Relaxed surfaces of CaNb2O4 (Pbcm)

Miller indices refer to the conventional cell with roughly a = 5.1 Å, b = 11.9 Å, c = 5.8 Å. A slab's termination, or an adsorbate's site, needn't be the most stable one. Unless it was free, the lattice is the bulk crystal's, which may come from another functional.

A (001) slab (8 Ca, 16 Nb and 32 O atoms), relaxed in r2SCAN+rVV10:
56
Lattice="5.0482 0 0 0 11.8482 0 0 0 26.7355" pbc="T T F"
O 0.232 7.509 7.666
O 0.131 10.245 7.71
Nb 1.55 8.926 7.777
O 2.271 4.138 8.809
O 2.335 1.404 9
Nb 1.001 2.741 9.047
Nb 4.203 8.805 9.002
Ca 4.084 11.805 8.958
Ca 1.004 5.982 9.092
O 2.557 7.575 9.103
O 2.591 10.117 9.125
Nb 3.359 2.889 10.295
O 4.983 4.211 10.301
O 5.001 1.58 10.477
O 0.006 10.19 10.507
O 0.017 7.524 10.565
Nb 1.729 8.86 10.565
O 2.515 4.234 11.748
O 2.481 1.689 11.828
Nb 0.809 2.984 11.839
Ca 4.068 5.863 11.895
Ca 0.976 11.782 11.911
O 2.58 7.598 12.029
Nb 4.23 8.91 11.985
O 2.548 10.166 12.011
O 5.019 1.636 13.285
Nb 3.322 2.965 13.261
O 5.024 4.295 13.301
O 0.024 7.553 13.434
Nb 1.726 8.883 13.475
O 0.03 10.213 13.451
O 2.501 1.683 14.724
O 2.469 4.251 14.706
Ca 4.072 0.067 14.824
Nb 0.818 2.938 14.751
Ca 0.98 5.985 14.841
Nb 4.239 8.864 14.897
O 2.567 10.159 14.908
O 2.534 7.615 14.987
O 5.042 1.659 16.229
Nb 3.319 2.988 16.171
O 5.031 4.325 16.17
O 0.047 10.268 16.259
O 0.065 7.637 16.434
Nb 1.689 8.96 16.44
O 2.457 1.731 17.61
O 2.491 4.273 17.632
Ca 4.044 5.866 17.643
Nb 0.846 3.043 17.734
Nb 4.048 9.107 17.688
O 2.713 10.444 17.736
Ca 0.964 0.043 17.778
O 2.777 7.711 17.926
O 4.917 1.603 19.025
Nb 3.498 2.922 18.959
O 4.816 4.339 19.069

A (001) slab (8 Ca, 16 Nb and 32 O atoms), relaxed in r2SCAN+rVV10 with the first 28 atoms held:
56
Lattice="5.0482 0 0 0 11.8482 0 0 0 25.251" pbc="T T F"
O 5.009 4.296 10.426
O 0.04 10.22 10.426
O 5.009 1.628 10.479
Nb 3.31 2.962 10.452
O 0.04 7.553 10.479
Nb 1.739 8.886 10.452
O 2.454 1.695 11.91
Nb 0.804 3.006 11.91
O 2.489 4.271 11.91
Ca 4.084 5.879 11.91
O 2.594 7.619 11.91
Nb 4.244 8.93 11.91
O 2.559 10.195 11.91
Ca 0.965 11.803 11.91
O 5.009 1.628 13.341
O 0.04 7.553 13.341
Nb 3.31 2.962 13.368
O 5.009 4.296 13.394
Nb 1.739 8.886 13.368
O 0.04 10.22 13.394
Ca 4.084 0.045 14.825
O 2.489 1.653 14.825
Nb 0.804 2.918 14.825
O 2.454 4.229 14.825
Ca 0.965 5.969 14.825
O 2.559 7.577 14.825
Nb 4.244 8.842 14.825
O 2.594 10.153 14.825
O 4.842 1.704 7.556
O 0.206 7.628 7.556
Nb 3.483 3.058 7.656
O 4.924 4.319 7.651
Nb 1.565 8.982 7.656
O 0.124 10.243 7.651
Ca 4.169 0.045 8.905
Nb 0.827 2.925 8.942
Ca 0.879 5.969 8.905
Nb 4.221 8.849 8.942
O 2.505 1.703 8.953
O 2.444 4.236 9.009
O 2.543 7.627 8.953
O 2.604 10.16 9.009
O 4.943 4.332 16.157
O 0.106 10.256 16.157
Nb 3.313 3.006 16.35
Nb 1.736 8.93 16.35
O 4.971 1.671 16.376
O 0.078 7.595 16.376
Nb 0.89 3.175 17.61
O 2.216 4.532 17.576
Ca 3.898 5.897 17.573
Nb 4.158 9.1 17.61
O 2.832 10.456 17.576
Ca 1.15 11.821 17.573
O 2.252 1.836 17.865
O 2.796 7.76 17.865

A (001) slab (12 Ca, 24 Nb and 48 O atoms), relaxed in r2SCAN+rVV10 with the first 34 atoms held:
84
Lattice="5.0482 0 0 0 11.8482 0 0 0 32.5665" pbc="T T F"
O 5.009 1.628 13.341
O 0.04 7.553 13.341
Nb 3.31 2.962 13.368
O 5.009 4.296 13.394
Nb 1.739 8.886 13.368
O 0.04 10.22 13.394
Ca 4.084 0.045 14.825
O 2.489 1.653 14.825
Nb 0.804 2.918 14.825
O 2.454 4.229 14.825
Ca 0.965 5.969 14.825
O 2.559 7.577 14.825
Nb 4.244 8.842 14.825
O 2.594 10.153 14.825
O 5.009 1.628 16.31
Nb 3.31 2.962 16.283
O 5.009 4.296 16.257
O 0.04 7.553 16.31
Nb 1.739 8.886 16.283
O 0.04 10.22 16.257
O 2.454 1.695 17.741
Nb 0.804 3.006 17.741
O 2.489 4.271 17.741
Ca 4.084 5.879 17.741
O 2.594 7.619 17.741
Nb 4.244 8.93 17.741
O 2.559 10.195 17.741
Ca 0.965 11.803 17.741
O 5.009 1.628 19.172
Nb 3.31 2.962 19.199
O 5.009 4.296 19.225
O 0.04 7.553 19.172
Nb 1.739 8.886 19.199
O 0.04 10.22 19.225
O 0.232 7.536 7.591
O 0.131 10.283 7.646
Nb 1.548 8.958 7.695
O 2.272 4.165 8.897
Nb 4.204 8.834 8.923
Ca 4.094 11.837 8.938
Ca 0.984 6.017 9.048
O 2.553 7.605 9.012
O 2.595 10.149 9.041
O 2.33 1.424 9.084
Nb 1.003 2.768 9.128
Nb 3.354 2.907 10.386
O 4.983 4.228 10.379
O 0.013 10.221 10.438
O 4.993 1.604 10.541
O 0.016 7.546 10.488
Nb 1.734 8.889 10.478
O 2.475 1.703 11.915
Nb 0.803 2.996 11.921
O 2.513 4.242 11.856
Ca 4.08 5.879 11.904
O 2.59 7.614 11.921
Nb 4.241 8.928 11.905
O 2.56 10.187 11.926
Ca 0.975 11.788 11.898
O 2.488 1.661 20.64
O 2.458 4.234 20.646
Nb 4.245 8.853 20.645
Ca 4.073 0.061 20.669
Nb 0.808 2.92 20.661
Ca 0.968 5.969 20.662
O 2.536 7.606 20.71
O 2.573 10.145 20.652
O 0.055 10.244 22.025
O 5.035 1.627 22.128
Nb 3.314 2.959 22.089
O 5.032 4.303 22.078
O 0.065 7.62 22.188
Nb 1.694 8.941 22.18
Nb 4.045 9.081 23.438
O 2.453 1.7 23.525
Ca 4.064 5.831 23.519
O 2.718 10.424 23.483
Ca 0.954 0.011 23.629
Nb 0.845 3.014 23.644
O 2.496 4.243 23.554
O 2.776 7.683 23.67
O 4.917 1.565 24.92
Nb 3.5 2.89 24.871
O 4.816 4.312 24.976

A (001) slab (12 Ca, 24 Nb and 48 O atoms), relaxed in r2SCAN+rVV10 with the first 42 atoms held:
84
Lattice="5.0482 0 0 0 11.8482 0 0 0 31.082" pbc="T T F"
O 2.454 1.695 11.91
Nb 0.804 3.006 11.91
O 2.489 4.271 11.91
Ca 4.084 5.879 11.91
O 2.594 7.619 11.91
Nb 4.244 8.93 11.91
O 2.559 10.195 11.91
Ca 0.965 11.803 11.91
O 5.009 1.628 13.341
O 0.04 7.553 13.341
Nb 3.31 2.962 13.368
O 5.009 4.296 13.394
Nb 1.739 8.886 13.368
O 0.04 10.22 13.394
Ca 4.084 0.045 14.825
O 2.489 1.653 14.825
Nb 0.804 2.918 14.825
O 2.454 4.229 14.825
Ca 0.965 5.969 14.825
O 2.559 7.577 14.825
Nb 4.244 8.842 14.825
O 2.594 10.153 14.825
O 5.009 1.628 16.31
Nb 3.31 2.962 16.283
O 5.009 4.296 16.257
O 0.04 7.553 16.31
Nb 1.739 8.886 16.283
O 0.04 10.22 16.257
O 2.454 1.695 17.741
Nb 0.804 3.006 17.741
O 2.489 4.271 17.741
Ca 4.084 5.879 17.741
O 2.594 7.619 17.741
Nb 4.244 8.93 17.741
O 2.559 10.195 17.741
Ca 0.965 11.803 17.741
O 5.009 1.628 19.172
Nb 3.31 2.962 19.199
O 5.009 4.296 19.225
O 0.04 7.553 19.172
Nb 1.739 8.886 19.199
O 0.04 10.22 19.225
O 4.847 1.721 7.561
O 0.202 7.645 7.561
Nb 3.49 3.077 7.667
O 4.93 4.337 7.663
Nb 1.558 9.001 7.667
O 0.118 10.261 7.663
Ca 4.167 0.061 8.911
Nb 0.835 2.94 8.95
Ca 0.881 5.985 8.911
Nb 4.213 8.864 8.95
O 2.512 1.718 8.957
O 2.452 4.251 9.023
O 2.537 7.642 8.957
O 2.597 10.176 9.023
O 5.02 4.295 10.447
O 0.028 10.219 10.447
O 5.029 1.643 10.467
Nb 3.313 2.97 10.47
O 0.019 7.567 10.467
Nb 1.735 8.894 10.47
Nb 0.781 2.958 20.64
O 2.452 4.252 20.605
Nb 4.267 8.882 20.64
O 2.596 10.176 20.605
Ca 4.042 0.093 20.67
O 2.463 1.692 20.741
Ca 1.006 6.017 20.67
O 2.585 7.616 20.741
O 4.913 4.408 21.944
O 0.135 10.333 21.944
O 4.946 1.758 22.223
Nb 3.291 3.092 22.179
O 0.103 7.683 22.223
Nb 1.758 9.016 22.179
O 2.177 4.667 23.324
O 2.871 10.591 23.324
Ca 1.18 0.093 23.357
Nb 0.859 3.297 23.425
Ca 3.868 6.017 23.357
Nb 4.189 9.222 23.425
O 2.226 1.976 23.732
O 2.822 7.901 23.732
